Relaxed structures from a DFT study of interstitial H at the Si core of the basal 90° Shockley partial in SiC (P63mc)

They can include metastable forms and reference structures, such as a clean host or a free molecule. Learned potentials proposed many of the starting structures, and made any amorphous part.

The defect in the dipole's cell (C448HSi448, charge -3), relaxed in r2SCAN:
897
Lattice="19.5527 -20.1928 -1.5565 17.7566 20.1928 1.5522 0 0 12.3107" pbc="T T T"
C 8.89 -5.504 -0.064
C 17.579 -17.967 -0.017
Si 19.371 -17.343 -0.009
C 19.461 -15.448 -0.012
Si 15.947 -14.799 -0.012
Si 21.249 -14.826 -0.013
C 15.979 -12.905 -0.012
C 21.295 -12.92 -0.013
Si 14.214 -12.278 -0.013
Si 19.523 -12.289 -0.012
Si 24.861 -12.31 -0.02
C 14.209 -10.402 -0.013
C 19.525 -10.394 -0.012
C 24.868 -10.397 -0.015
Si 12.434 -9.791 -0.015
Si 17.748 -9.766 -0.011
Si 23.087 -9.754 -0.013
Si 28.433 -9.763 -0.017
C 12.413 -7.917 -0.019
C 17.722 -7.872 -0.011
C 23.077 -7.843 -0.01
C 28.443 -7.837 -0.01
Si 8.884 -7.353 -0.036
Si 14.174 -7.282 -0.013
Si 19.493 -7.239 -0.009
Si 24.859 -7.194 -0.01
Si 30.233 -7.206 -0.019
C 14.132 -5.405 -0.009
C 19.439 -5.349 -0.007
C 24.831 -5.284 -0.004
C 30.262 -5.292 -0.023
Si 10.645 -4.885 -0.02
Si 5.407 -4.81 -0.022
Si 15.878 -4.747 -0.006
Si 21.206 -4.702 -0.009
Si 32.08 -4.69 -0.014
Si 26.621 -4.619 0.028
C 10.652 -3.055 -0.009
C 5.488 -2.925 -0.019
C 15.776 -2.856 0.002
C 21.088 -2.808 -0.009
C 32.163 -2.786 -0.019
Si 13.991 -2.252 0.004
Si 3.786 -2.234 0.009
Si 19.27 -2.196 -0.003
Si 24.64 -2.114 0.008
Si 30.374 -2.109 -0.033
C 13.781 -0.365 0.028
C 19.048 -0.311 0.003
C 36.009 -0.307 -0.008
C 26.566 -2.686 0.09
C 4.049 -0.346 0.07
Si 5.926 0.249 0.123
Si 11.986 0.232 0.071
Si 27.165 0.534 0.362
Si 9.4 0.21 1.201
C 8.07 -3.026 1.362
Si 25.077 0.533 1.411
C 8.961 2.097 1.413
C 20.23 -17.981 1.531
Si 22.035 -17.364 1.535
C 22.124 -15.465 1.528
C 16.812 -15.432 1.525
Si 23.924 -14.85 1.521
Si 18.592 -14.813 1.526
C 13.332 -12.883 1.527
C 18.634 -12.912 1.526
C 23.964 -12.937 1.521
Si 16.867 -12.284 1.526
Si 22.188 -12.295 1.525
C 11.553 -10.41 1.525
C 16.865 -10.398 1.526
C 22.195 -10.392 1.526
C 27.542 -10.411 1.521
Si 9.776 -9.808 1.523
Si 15.09 -9.777 1.526
Si 20.414 -9.761 1.527
Si 25.762 -9.754 1.524
C 9.766 -7.943 1.511
C 15.065 -7.893 1.525
C 20.393 -7.86 1.529
C 25.762 -7.832 1.528
Si 11.532 -7.325 1.525
Si 16.828 -7.256 1.529
Si 22.17 -7.223 1.529
Si 27.55 -7.19 1.532
C 6.256 -5.456 1.515
C 11.51 -5.464 1.529
C 16.775 -5.371 1.532
C 22.121 -5.328 1.532
C 27.559 -5.272 1.543
Si 8.029 -4.875 1.456
Si 13.244 -4.785 1.529
Si 18.531 -4.724 1.533
Si 23.897 -4.671 1.534
Si 29.385 -4.658 1.529
C 2.885 -2.872 1.54
C 13.169 -2.896 1.542
C 18.415 -2.832 1.537
C 23.778 -2.779 1.538
C 29.456 -2.762 1.529
Si 6.37 -2.354 1.526
Si 11.397 -2.308 1.526
Si 16.613 -2.215 1.543
Si 21.943 -2.173 1.537
Si 33.116 -2.174 1.524
C 1.34 -0.319 1.549
C 21.688 -0.29 1.537
C 33.361 -0.285 1.497
Si 19.891 0.328 1.544
Si 35.159 0.337 1.52
Si 29.926 0.393 1.519
C 19.721 2.223 1.544
Si 5.176 2.798 1.541
Si 10.743 2.759 1.516
Si 16.148 2.822 1.547
Si 21.468 2.864 1.544
Si 31.861 2.89 1.54
C 5.252 4.699 1.536
C 10.688 4.662 1.53
C 16.066 4.713 1.543
C 21.395 4.752 1.547
C 31.926 4.779 1.541
Si 7.056 5.308 1.51
Si 12.467 5.316 1.538
Si 17.836 5.355 1.544
Si 28.43 5.454 1.546
C 7.087 7.23 1.525
C 12.448 7.227 1.54
C 17.799 7.251 1.544
C 23.119 7.284 1.548
C 28.43 7.322 1.542
Si 10.658 7.854 1.537
Si 16.014 7.87 1.543
Si 21.343 7.887 1.545
Si 26.654 7.914 1.547
C 10.66 9.771 1.54
C 16.007 9.764 1.543
C 21.33 9.766 1.542
C 26.646 9.777 1.538
Si 14.228 10.402 1.542
Si 19.558 10.397 1.543
Si 24.87 10.382 1.54
C 14.251 12.307 1.544
C 19.572 12.287 1.543
C 24.867 12.25 1.534
Si 16.038 12.93 1.545
Si 21.347 12.9 1.541
C 16.095 14.822 1.547
C 21.389 14.78 1.542
Si 17.889 15.45 1.548
Si 16.253 17.995 1.55
Si 27.66 -2.095 1.602
C 11.152 -0.421 1.592
C 16.387 -0.33 1.561
Si 3.146 0.307 1.568
Si 14.567 0.285 1.584
C 3.351 2.194 1.55
C 14.375 2.179 1.551
C 30.084 2.287 1.554
C 24.909 2.389 1.554
Si 26.663 2.987 1.6
C 26.667 4.847 1.572
Si 23.148 5.403 1.553
C 18.002 17.343 1.553
C 28.156 -0.241 1.726
C 6.741 -0.521 1.759
C 8.273 -0.525 2.472
Si 8.807 -2.353 2.905
Si 8.884 -7.34 3.045
C 8.879 -5.48 3.019
Si 10.619 -4.829 3.049
C 30.819 -0.251 3.01
C 24.412 -0.233 3.007
Si 32.562 0.36 3.048
Si 7.935 2.724 2.97
C 7.956 4.645 3.026
C 17.575 -17.966 3.064
Si 19.366 -17.343 3.066
C 19.458 -15.448 3.066
Si 15.958 -14.786 3.065
Si 21.247 -14.825 3.066
C 15.986 -12.897 3.066
C 21.294 -12.919 3.063
Si 14.217 -12.279 3.067
Si 19.522 -12.289 3.066
Si 24.862 -12.312 3.057
C 14.211 -10.404 3.066
C 19.525 -10.394 3.066
C 24.87 -10.398 3.063
Si 12.437 -9.796 3.064
Si 17.747 -9.767 3.066
Si 23.088 -9.755 3.065
Si 28.434 -9.763 3.061
C 12.42 -7.927 3.059
C 17.722 -7.873 3.067
C 23.077 -7.844 3.068
C 28.445 -7.84 3.068
Si 14.176 -7.284 3.063
Si 19.492 -7.24 3.068
Si 24.86 -7.197 3.068
Si 30.234 -7.208 3.072
C 14.135 -5.406 3.064
C 19.438 -5.35 3.072
C 24.834 -5.29 3.069
C 30.265 -5.294 3.079
Si 5.407 -4.816 3.064
Si 15.877 -4.745 3.071
Si 21.205 -4.704 3.073
Si 32.086 -4.699 3.071
Si 26.625 -4.625 3.072
C 5.493 -2.941 3.072
C 10.575 -2.936 3.056
C 15.773 -2.853 3.079
C 21.085 -2.813 3.076
C 32.183 -2.806 3.075
C 26.577 -2.692 3.07
Si 3.781 -2.245 3.08
Si 13.982 -2.246 3.086
Si 19.269 -2.198 3.077
Si 24.684 -2.118 3.054
Si 30.412 -2.114 3.067
C 3.968 -0.351 3.11
C 13.697 -0.365 3.141
C 19.041 -0.313 3.076
C 35.997 -0.304 3.073
Si 5.757 0.246 3.145
Si 0.5 0.325 3.092
Si 17.244 0.311 3.088
Si 22.557 0.359 3.056
C 6.063 2.134 3.067
C 11.655 2.12 3.086
C 17.065 2.206 3.083
C 22.353 2.25 3.085
C 32.713 2.254 3.072
C 27.527 2.375 3.144
Si 13.445 2.782 3.09
Si 18.822 2.843 3.081
Si 24.074 2.927 3.108
Si 34.49 2.87 3.074
Si 29.278 2.994 3.089
C 13.375 4.682 3.08
C 18.739 4.732 3.082
C 24.031 4.802 3.102
C 29.304 4.85 3.081
Si 9.757 5.278 3.065
Si 15.155 5.335 3.083
Si 20.5 5.373 3.084
Si 25.785 5.444 3.106
Si 31.077 5.433 3.08
C 9.765 7.208 3.074
C 15.124 7.239 3.082
C 20.464 7.264 3.083
C 25.772 7.313 3.089
Si 7.983 7.862 3.068
Si 13.335 7.86 3.081
Si 18.684 7.878 3.082
Si 23.996 7.902 3.086
Si 29.316 7.917 3.081
C 13.333 9.766 3.082
C 18.672 9.765 3.082
C 23.985 9.77 3.08
Si 11.553 10.418 3.08
Si 16.898 10.399 3.082
Si 22.212 10.391 3.081
C 11.57 12.34 3.082
C 16.918 12.296 3.083
C 22.217 12.27 3.079
Si 18.698 12.919 3.083
Si 23.991 12.869 3.073
Si 13.365 12.951 3.082
C 13.412 14.849 3.083
C 18.752 14.806 3.085
Si 20.536 15.429 3.083
Si 15.22 15.466 3.085
C 15.327 17.362 3.086
Si 18.907 17.982 3.093
Si 11.818 0.221 3.187
Si 27.875 0.556 3.437
Si 8.331 0.219 4.296
C 8.056 -3.006 4.495
Si 29.967 0.538 4.469
C 8.79 2.084 4.502
C 20.229 -17.978 4.606
Si 22.037 -17.357 4.61
C 22.123 -15.462 4.603
C 16.811 -15.435 4.605
Si 23.921 -14.853 4.596
Si 18.593 -14.812 4.606
C 13.331 -12.886 4.606
C 18.633 -12.912 4.605
C 23.964 -12.938 4.596
Si 16.867 -12.283 4.606
Si 22.188 -12.296 4.602
C 11.553 -10.411 4.603
C 16.864 -10.396 4.606
C 22.195 -10.393 4.604
C 27.541 -10.41 4.598
Si 9.777 -9.81 4.598
Si 15.09 -9.775 4.604
Si 20.414 -9.76 4.605
Si 25.762 -9.754 4.602
C 9.767 -7.945 4.583
C 15.064 -7.89 4.604
C 20.395 -7.858 4.607
C 25.761 -7.833 4.606
Si 11.53 -7.322 4.589
Si 16.827 -7.256 4.606
Si 22.173 -7.219 4.608
Si 27.547 -7.188 4.605
C 6.257 -5.462 4.596
C 11.508 -5.458 4.582
C 16.774 -5.37 4.61
C 22.129 -5.323 4.61
C 27.543 -5.269 4.611
Si 8.02 -4.865 4.555
Si 13.25 -4.797 4.604
Si 18.531 -4.724 4.611
Si 23.911 -4.658 4.611
Si 29.34 -4.611 4.605
C 2.888 -2.867 4.62
C 13.183 -2.918 4.614
C 18.414 -2.832 4.615
C 23.822 -2.761 4.612
C 29.342 -2.639 4.597
Si 11.416 -2.362 4.626
Si 6.373 -2.294 4.607
Si 16.615 -2.215 4.619
Si 21.968 -2.169 4.61
Si 33.123 -2.175 4.608
C 1.356 -0.319 4.64
C 16.402 -0.33 4.625
C 21.689 -0.289 4.584
C 33.359 -0.285 4.604
Si 14.593 0.288 4.641
Si 19.892 0.327 4.605
Si 35.157 0.338 4.616
Si 25.12 0.387 4.616
C 3.364 2.189 4.633
C 14.391 2.181 4.623
C 19.715 2.222 4.618
C 24.961 2.289 4.637
C 30.145 2.39 4.616
Si 10.674 2.687 4.596
Si 5.195 2.784 4.63
Si 16.156 2.824 4.622
Si 21.461 2.865 4.622
Si 31.896 2.934 4.615
C 10.655 4.621 4.61
C 5.259 4.689 4.615
C 16.07 4.715 4.62
C 21.392 4.754 4.622
C 26.665 4.84 4.645
C 31.946 4.809 4.617
Si 7.064 5.295 4.586
Si 12.45 5.296 4.617
Si 17.839 5.356 4.621
Si 23.144 5.411 4.632
Si 28.431 5.447 4.63
C 7.089 7.223 4.604
C 12.441 7.215 4.617
C 17.801 7.252 4.621
C 23.116 7.29 4.625
C 28.43 7.318 4.622
Si 10.656 7.854 4.614
Si 16.015 7.87 4.62
Si 21.341 7.889 4.622
Si 26.655 7.912 4.626
C 10.66 9.771 4.617
C 16.008 9.765 4.62
C 21.328 9.767 4.62
C 26.646 9.774 4.616
Si 14.229 10.405 4.62
Si 19.557 10.397 4.621
Si 24.871 10.384 4.617
C 14.251 12.31 4.621
C 19.571 12.286 4.621
C 24.868 12.255 4.611
Si 16.038 12.931 4.622
Si 21.346 12.899 4.619
C 16.094 14.823 4.624
C 21.388 14.778 4.62
Si 17.889 15.452 4.625
C 18.001 17.347 4.631
Si 16.249 17.996 4.628
Si 27.385 -2.078 4.667
C 6.588 -0.402 4.687
Si 3.172 0.302 4.664
Si 26.673 2.978 4.672
C 11.023 -0.534 4.836
C 26.895 -0.242 4.792
C 9.48 -0.553 5.511
Si 8.973 -2.382 5.969
C 17.579 -17.967 6.139
Si 19.371 -17.343 6.147
C 19.46 -15.448 6.144
Si 15.948 -14.798 6.144
Si 21.249 -14.826 6.142
C 15.979 -12.904 6.143
C 21.295 -12.92 6.142
Si 14.215 -12.276 6.143
Si 19.523 -12.289 6.143
Si 24.861 -12.31 6.135
C 14.209 -10.401 6.143
C 19.525 -10.394 6.144
C 24.868 -10.398 6.14
Si 12.434 -9.791 6.141
Si 17.749 -9.766 6.144
Si 23.087 -9.755 6.143
Si 28.433 -9.762 6.138
C 12.413 -7.917 6.136
C 17.722 -7.872 6.145
C 23.076 -7.846 6.146
C 28.442 -7.837 6.144
Si 8.884 -7.353 6.12
Si 14.174 -7.283 6.143
Si 19.493 -7.239 6.146
Si 24.858 -7.198 6.146
Si 30.232 -7.204 6.138
C 8.89 -5.504 6.092
C 14.132 -5.405 6.147
C 19.439 -5.349 6.149
C 30.259 -5.29 6.133
Si 10.645 -4.885 6.136
Si 5.407 -4.81 6.133
Si 15.878 -4.747 6.15
Si 21.208 -4.701 6.148
Si 32.076 -4.688 6.142
C 10.652 -3.055 6.146
C 5.488 -2.925 6.136
C 21.091 -2.807 6.148
C 32.159 -2.785 6.137
Si 30.361 -2.11 6.13
C 24.214 -0.252 6.089
C 36.009 -0.307 6.148
C 30.64 -0.218 6.074
Si 22.491 0.358 6.135
Si 32.494 0.37 6.122
C 11.681 2.123 6.142
Si 7.943 2.722 6.092
C 7.958 4.646 6.125
Si 9.758 5.284 6.144
Si 7.983 7.863 6.146
C 24.833 -5.294 6.151
Si 26.631 -4.641 6.168
C 15.776 -2.857 6.157
C 26.584 -2.751 6.201
Si 13.991 -2.252 6.159
Si 3.786 -2.234 6.165
Si 19.273 -2.195 6.152
Si 24.69 -2.087 6.204
C 13.781 -0.365 6.183
C 4.049 -0.346 6.226
C 19.052 -0.31 6.155
Si 11.986 0.232 6.226
Si 0.494 0.326 6.165
Si 17.24 0.311 6.167
C 6.095 2.141 6.183
C 17.062 2.205 6.163
C 22.336 2.253 6.156
C 32.699 2.255 6.152
C 27.531 2.383 6.213
Si 13.458 2.796 6.153
Si 18.821 2.84 6.161
Si 24.072 2.914 6.174
Si 34.482 2.863 6.156
Si 29.278 2.958 6.169
C 13.381 4.689 6.156
C 18.739 4.73 6.16
C 24.03 4.797 6.161
C 29.303 4.83 6.166
Si 15.158 5.338 6.157
Si 20.501 5.373 6.162
Si 25.784 5.437 6.181
Si 31.072 5.425 6.158
C 9.766 7.211 6.151
C 15.126 7.24 6.158
C 20.464 7.263 6.161
C 25.771 7.309 6.167
Si 13.336 7.859 6.155
Si 18.684 7.878 6.16
Si 23.996 7.9 6.163
Si 29.317 7.917 6.159
C 13.335 9.764 6.157
C 18.672 9.765 6.16
C 23.985 9.769 6.157
Si 11.554 10.414 6.158
Si 16.898 10.399 6.16
Si 22.213 10.39 6.158
C 11.574 12.33 6.161
C 16.918 12.297 6.161
C 22.218 12.269 6.157
Si 13.367 12.949 6.162
Si 18.698 12.919 6.161
Si 23.991 12.866 6.152
C 13.416 14.846 6.166
C 18.752 14.807 6.163
Si 20.537 15.431 6.162
Si 15.222 15.466 6.164
C 15.332 17.361 6.168
Si 18.909 17.982 6.174
Si 5.926 0.249 6.278
Si 27.169 0.577 6.503
Si 9.4 0.21 7.356
C 8.07 -3.026 7.517
Si 8.029 -4.875 7.612
H 25.825 -1.113 7.647
Si 25.127 0.431 7.57
C 8.961 2.097 7.568
C 20.23 -17.981 7.687
Si 22.035 -17.364 7.69
C 22.124 -15.465 7.684
C 16.812 -15.432 7.681
Si 18.591 -14.814 7.681
Si 23.924 -14.85 7.677
C 13.332 -12.882 7.682
C 18.634 -12.912 7.682
C 23.964 -12.937 7.676
Si 16.867 -12.284 7.681
Si 22.188 -12.295 7.68
C 11.552 -10.411 7.681
C 16.865 -10.398 7.682
C 22.195 -10.393 7.682
C 27.542 -10.41 7.677
Si 9.776 -9.809 7.678
Si 15.09 -9.777 7.682
Si 20.414 -9.761 7.683
Si 25.762 -9.754 7.68
C 9.766 -7.943 7.666
C 15.065 -7.893 7.681
C 20.393 -7.86 7.685
C 25.762 -7.835 7.684
Si 11.531 -7.325 7.68
Si 16.828 -7.256 7.684
Si 22.17 -7.222 7.685
Si 27.549 -7.19 7.689
C 6.256 -5.457 7.67
C 11.51 -5.464 7.684
C 16.775 -5.37 7.687
C 22.123 -5.329 7.687
C 27.558 -5.28 7.699
Si 13.244 -4.785 7.685
Si 18.531 -4.724 7.688
Si 23.901 -4.667 7.689
Si 29.374 -4.644 7.685
C 2.885 -2.872 7.696
C 13.169 -2.896 7.697
C 18.415 -2.831 7.691
C 23.777 -2.78 7.694
C 29.429 -2.75 7.684
Si 6.37 -2.354 7.681
Si 11.397 -2.308 7.682
Si 16.614 -2.215 7.698
Si 21.952 -2.168 7.69
Si 33.112 -2.174 7.68
Si 27.582 -2.064 7.746
C 11.152 -0.421 7.747
C 1.34 -0.319 7.704
C 16.389 -0.33 7.715
C 21.687 -0.285 7.692
C 33.359 -0.284 7.653
Si 3.146 0.307 7.724
Si 14.568 0.286 7.739
Si 19.893 0.329 7.698
Si 35.158 0.337 7.676
Si 29.918 0.399 7.672
C 3.351 2.194 7.705
C 14.375 2.179 7.706
C 19.717 2.224 7.699
C 30.087 2.294 7.708
C 24.905 2.354 7.716
Si 5.176 2.798 7.696
Si 10.744 2.759 7.672
Si 16.148 2.821 7.701
Si 21.465 2.868 7.698
Si 31.861 2.893 7.695
C 5.252 4.699 7.691
C 10.688 4.662 7.685
C 16.066 4.713 7.698
C 21.394 4.754 7.701
C 26.665 4.842 7.728
C 31.928 4.782 7.697
Si 7.056 5.308 7.665
Si 12.467 5.316 7.694
Si 17.837 5.355 7.699
Si 23.15 5.399 7.707
Si 28.427 5.453 7.701
C 7.087 7.231 7.681
C 12.448 7.227 7.696
C 17.799 7.251 7.699
C 23.12 7.282 7.703
C 28.429 7.322 7.697
Si 10.658 7.854 7.692
Si 16.014 7.869 7.698
Si 21.344 7.886 7.7
Si 26.654 7.912 7.703
C 10.66 9.771 7.696
C 16.007 9.764 7.699
C 21.33 9.765 7.698
C 26.646 9.776 7.693
Si 14.228 10.403 7.698
Si 19.558 10.396 7.698
Si 24.87 10.382 7.695
C 14.25 12.307 7.7
C 19.572 12.286 7.699
C 24.867 12.25 7.69
Si 16.038 12.93 7.7
Si 21.347 12.9 7.697
C 16.094 14.822 7.703
C 21.389 14.78 7.697
Si 17.888 15.45 7.703
C 18.002 17.343 7.709
Si 16.252 17.995 7.706
Si 26.648 2.974 7.751
C 6.741 -0.521 7.915
C 28.153 -0.221 7.875
C 8.274 -0.525 8.627
Si 8.807 -2.353 9.06
Si 7.935 2.724 9.126
C 17.575 -17.966 9.219
Si 19.366 -17.343 9.221
C 19.458 -15.448 9.222
Si 15.956 -14.787 9.22
Si 21.247 -14.825 9.222
C 15.985 -12.898 9.222
C 21.294 -12.919 9.219
Si 14.216 -12.28 9.222
Si 19.522 -12.289 9.221
Si 24.862 -12.311 9.213
C 14.211 -10.405 9.221
C 19.525 -10.394 9.222
C 24.87 -10.398 9.219
Si 12.437 -9.796 9.219
Si 17.748 -9.767 9.222
Si 23.088 -9.755 9.221
Si 28.433 -9.761 9.218
C 12.42 -7.927 9.214
C 17.722 -7.873 9.223
C 23.077 -7.845 9.223
C 28.442 -7.836 9.228
Si 8.884 -7.34 9.2
Si 14.176 -7.283 9.218
Si 19.493 -7.239 9.223
Si 24.859 -7.197 9.223
Si 30.232 -7.203 9.228
C 8.879 -5.48 9.175
C 14.135 -5.406 9.22
C 19.438 -5.35 9.226
C 24.834 -5.293 9.225
C 30.26 -5.289 9.235
Si 5.408 -4.816 9.219
Si 10.619 -4.829 9.204
Si 15.877 -4.745 9.226
Si 21.206 -4.702 9.225
Si 32.082 -4.695 9.227
Si 26.626 -4.629 9.234
C 5.493 -2.941 9.227
C 10.575 -2.936 9.211
C 15.773 -2.853 9.234
C 21.084 -2.811 9.227
C 32.175 -2.803 9.23
Si 3.781 -2.244 9.235
Si 13.982 -2.246 9.241
Si 19.27 -2.196 9.231
Si 24.708 -2.08 9.173
Si 30.396 -2.112 9.213
C 19.041 -0.312 9.231
C 35.997 -0.305 9.228
C 24.348 -0.203 9.198
C 30.815 -0.248 9.163
Si 0.5 0.325 9.247
Si 17.244 0.312 9.242
Si 22.54 0.371 9.22
Si 32.559 0.36 9.203
C 6.063 2.134 9.222
C 11.655 2.12 9.241
C 17.064 2.206 9.239
C 22.34 2.258 9.242
C 32.711 2.254 9.228
Si 13.445 2.782 9.245
Si 18.821 2.843 9.236
Si 24.072 2.918 9.249
Si 34.489 2.869 9.23
Si 29.276 2.996 9.243
C 7.956 4.645 9.182
C 13.375 4.682 9.236
C 18.739 4.732 9.237
C 29.304 4.852 9.236
Si 9.757 5.278 9.22
Si 15.155 5.335 9.238
Si 20.5 5.374 9.239
Si 31.076 5.433 9.235
C 9.765 7.208 9.23
C 15.124 7.239 9.237
C 20.463 7.264 9.239
C 25.772 7.311 9.246
Si 7.983 7.863 9.224
Si 13.335 7.86 9.237
Si 18.684 7.878 9.237
Si 23.996 7.901 9.241
Si 29.316 7.916 9.236
C 13.333 9.767 9.237
C 18.672 9.765 9.237
C 23.985 9.77 9.235
Si 11.552 10.42 9.235
Si 16.898 10.399 9.237
Si 22.213 10.39 9.236
C 11.568 12.342 9.238
C 16.918 12.296 9.238
C 22.217 12.27 9.235
Si 18.698 12.919 9.238
Si 23.991 12.869 9.228
Si 13.363 12.952 9.238
C 13.41 14.85 9.239
C 18.752 14.806 9.241
Si 20.536 15.429 9.239
Si 15.218 15.467 9.241
C 15.325 17.363 9.242
Si 18.907 17.982 9.248
C 26.578 -2.724 9.256
C 3.968 -0.351 9.265
C 13.697 -0.365 9.296
Si 5.757 0.246 9.3
Si 11.818 0.221 9.342
C 27.526 2.381 9.301
C 24.03 4.8 9.258
Si 25.783 5.439 9.26
Si 27.867 0.563 9.586
Si 8.331 0.219 10.451
Si 29.963 0.536 10.621
C 9.767 -7.945 10.739
Si 11.531 -7.322 10.744
C 11.508 -5.458 10.737
Si 8.02 -4.865 10.71
C 8.056 -3.006 10.65
C 23.814 -2.757 10.748
C 21.675 -0.288 10.746
C 8.79 2.084 10.658
Si 7.064 5.295 10.741
C 20.229 -17.978 10.761
Si 22.037 -17.357 10.765
C 22.123 -15.462 10.758
C 16.81 -15.436 10.76
Si 23.921 -14.853 10.752
Si 18.592 -14.812 10.761
C 13.328 -12.891 10.761
C 18.633 -12.912 10.76
C 23.964 -12.938 10.752
Si 16.867 -12.283 10.761
Si 22.188 -12.296 10.757
C 11.553 -10.411 10.758
C 16.864 -10.397 10.761
C 22.195 -10.393 10.759
C 27.541 -10.41 10.754
Si 9.777 -9.809 10.753
Si 15.09 -9.775 10.759
Si 20.414 -9.76 10.76
Si 25.762 -9.752 10.757
C 15.064 -7.891 10.759
C 20.395 -7.858 10.762
C 25.761 -7.831 10.763
Si 16.827 -7.256 10.761
Si 22.173 -7.218 10.762
Si 27.546 -7.182 10.768
C 6.257 -5.462 10.752
C 16.774 -5.37 10.765
C 22.128 -5.322 10.764
C 27.539 -5.258 10.783
Si 13.25 -4.797 10.759
Si 18.531 -4.724 10.766
Si 23.908 -4.656 10.758
Si 29.337 -4.606 10.762
C 2.888 -2.867 10.775
C 13.183 -2.918 10.769
C 18.414 -2.832 10.77
C 29.337 -2.634 10.76
Si 11.416 -2.361 10.781
Si 6.373 -2.294 10.763
Si 16.615 -2.215 10.773
Si 21.959 -2.167 10.759
Si 33.122 -2.174 10.759
Si 27.377 -2.071 10.824
C 6.588 -0.402 10.843
C 1.356 -0.319 10.795
C 16.402 -0.33 10.781
C 33.358 -0.285 10.758
Si 3.172 0.302 10.819
Si 14.592 0.288 10.796
Si 19.885 0.328 10.764
Si 35.157 0.338 10.771
Si 25.097 0.392 10.762
C 3.364 2.189 10.789
C 14.391 2.181 10.779
C 19.712 2.223 10.776
C 24.954 2.294 10.794
C 30.14 2.388 10.772
Si 10.674 2.687 10.752
Si 5.195 2.784 10.786
Si 16.155 2.825 10.778
Si 21.458 2.868 10.775
Si 31.893 2.933 10.77
Si 26.667 2.971 10.827
C 10.655 4.621 10.765
C 5.259 4.689 10.77
C 16.07 4.715 10.775
C 21.39 4.756 10.78
C 26.664 4.835 10.804
C 31.944 4.807 10.772
Si 12.45 5.296 10.772
Si 17.839 5.356 10.776
Si 23.142 5.414 10.782
Si 28.429 5.444 10.784
C 7.089 7.223 10.759
C 12.44 7.216 10.773
C 17.801 7.252 10.776
C 23.115 7.292 10.78
C 28.43 7.316 10.778
Si 10.656 7.854 10.769
Si 16.015 7.87 10.775
Si 21.341 7.89 10.778
Si 26.655 7.911 10.781
C 10.659 9.772 10.773
C 16.007 9.765 10.776
C 21.328 9.768 10.775
C 26.646 9.774 10.771
Si 14.229 10.405 10.775
Si 19.557 10.397 10.776
Si 24.871 10.384 10.772
C 14.25 12.31 10.776
C 19.571 12.286 10.776
C 24.868 12.255 10.767
Si 16.038 12.931 10.777
Si 21.346 12.899 10.774
C 16.094 14.823 10.779
C 21.388 14.778 10.776
Si 17.889 15.452 10.78
C 18.001 17.347 10.786
Si 16.249 17.996 10.783
C 26.88 -0.234 10.943
C 11.023 -0.534 10.991
C 9.48 -0.553 11.667
Si 8.973 -2.383 12.125
C 30.642 -0.218 12.229
Si 7.943 2.722 12.247
C 24.228 -0.257 12.272
Si 0.494 0.326 12.32
Si 17.237 0.311 12.324
Si 22.484 0.351 12.29
Si 32.496 0.37 12.276
C 6.095 2.141 12.338
C 11.681 2.123 12.297
C 17.061 2.205 12.32
C 22.341 2.25 12.31
C 32.699 2.254 12.307
Si 13.458 2.796 12.309
Si 18.82 2.84 12.317
Si 24.065 2.935 12.313
Si 29.27 2.943 12.327
Si 34.482 2.863 12.311
C 7.958 4.646 12.281
C 13.381 4.689 12.311
C 18.738 4.731 12.317
C 24.027 4.806 12.317
C 29.296 4.819 12.322
Si 9.758 5.284 12.299
Si 15.158 5.338 12.312
Si 20.5 5.373 12.318
Si 25.784 5.441 12.335
Si 31.069 5.42 12.313
C 9.766 7.211 12.307
C 15.126 7.24 12.313
C 20.463 7.264 12.317
C 25.771 7.31 12.322
Si 7.983 7.863 12.301
Si 13.336 7.859 12.311
Si 18.684 7.878 12.316
Si 23.996 7.902 12.318
Si 29.316 7.917 12.314
C 13.335 9.764 12.312
C 18.672 9.765 12.315
C 23.985 9.77 12.312
Si 11.554 10.415 12.312
Si 16.897 10.399 12.315
Si 22.212 10.39 12.314
C 11.574 12.331 12.315
C 16.918 12.297 12.316
C 22.218 12.27 12.312
Si 13.367 12.949 12.317
Si 18.698 12.919 12.316
Si 23.992 12.866 12.307
C 13.416 14.846 12.319
C 18.752 14.807 12.318
Si 20.537 15.431 12.317
Si 15.221 15.466 12.319
C 15.331 17.361 12.322
Si 18.909 17.982 12.329
C 27.514 2.354 12.379
